Relaxed point defects in SrMg5 (Pmma)

Each is one defect in a periodic cell, named by the atoms that it adds and removes. Nearby atoms may have rearranged, and its site needn't be the most stable one. Unless it was free, the lattice is the bulk crystal's, which may come from another functional.

One interstitial H atom (HMg30Sr6), relaxed in r2SCAN with the lattice free:
37
Lattice="0.0001 -13.8669 0.0001 -0.0143 13.8669 8.2448 -8.8527 13.8668 0.0161" pbc="T T T"
Mg -8.847 4.645 0.046
Mg -4.441 -4.809 0.137
Mg -4.441 0.231 0.137
Mg -6.449 -2.289 0.304
Mg -6.723 2.348 0.322
Mg -6.723 6.941 0.322
Mg -2.146 -4.585 1.826
Mg -2.146 0.008 1.826
Mg -2.218 4.645 1.814
Mg -0.462 -6.936 2.546
Mg -3.969 -2.289 2.472
Mg -0.462 2.358 2.546
Mg -0.444 -2.289 2.569
Mg -3.884 2.322 2.575
Mg -3.884 6.967 2.575
Sr -6.581 4.645 3.084
Sr -6.648 9.247 3.092
Sr -6.648 13.909 3.091
Sr -2.26 -0.079 5.221
Sr -2.169 4.645 5.19
Sr -2.26 9.369 5.221
Mg -4.971 11.578 5.578
Mg -4.882 6.927 5.748
Mg -8.279 11.578 5.724
Mg -8.385 16.146 5.734
Mg -4.882 16.229 5.747
Mg -8.385 20.877 5.734
H -3.043 11.578 6.094
Mg -6.691 18.512 6.438
Mg -6.564 9.249 6.468
Mg -6.564 13.908 6.468
Mg -2.121 6.97 7.949
Mg -2.121 16.186 7.949
Mg -2.347 11.578 7.983
Mg -4.426 18.512 8.222
Mg -8.82 23.3 8.235
Mg -8.821 27.59 8.235
